Relaxed structures: R-3m Bi3Se4(0001) on Fm-3m Cu(111)

1 cell of Bi3Se4(0001) on 3 of Cu(111), with [11-20] along [1-21]; the film is strained by +1.0% and +1.0% in the plane and −1.6% along its normal. The learned potential PET-MAD placed the film on the substrate, for up to three pairs of terminations. DFT then relaxed up to 6 Å on each side of the interface, with the rest of the substrate held and the rest of the film rigid, and the same atoms of each slab alone.

The interface (Bi3Cu18Se4), relaxed in r2SCAN+rVV10:
25
Lattice="0 4.3716 0 -3.7859 -2.1858 0 0 0 35.84" pbc="T T F"
Cu -3.785 0.724 6.895
Cu -1.261 0.724 6.895
Cu -2.523 2.909 6.895
Cu -2.524 1.452 8.922
Cu 0 1.452 8.922
Cu -1.262 3.638 8.922
Cu -2.519 0.002 10.955
Cu -3.781 2.188 10.955
Cu -1.257 2.188 10.955
Cu -2.517 -1.454 12.997
Cu -3.78 0.735 13.014
Cu -1.254 0.734 12.991
Cu -3.781 -0.728 15.045
Cu -1.259 -0.714 15.044
Cu -2.508 1.468 15.045
Cu -3.777 -2.158 17.078
Cu -2.506 0.004 17.071
Cu -1.268 2.194 17.076
Se -3.766 0.777 19.159
Bi -1.298 0.693 20.676
Se -2.534 -1.444 22.488
Bi -0.025 2.884 24.115
Se -1.287 0.7 25.721
Bi -2.544 2.889 27.675
Se -0.024 2.89 29.039

The strained slab of R-3m Bi3Se4(0001) alone (Bi3Se4), relaxed in r2SCAN+rVV10:
7
Lattice="0 4.3716 0 -3.7859 -2.1858 0 0 0 23.04" pbc="T T F"
Se -3.738 0.805 6.643
Bi -1.265 0.717 8.003
Se -2.476 -1.381 9.93
Bi -3.778 0.737 11.518
Se -1.253 0.738 13.124
Bi -2.511 -1.444 15.078
Se -3.776 0.742 16.443
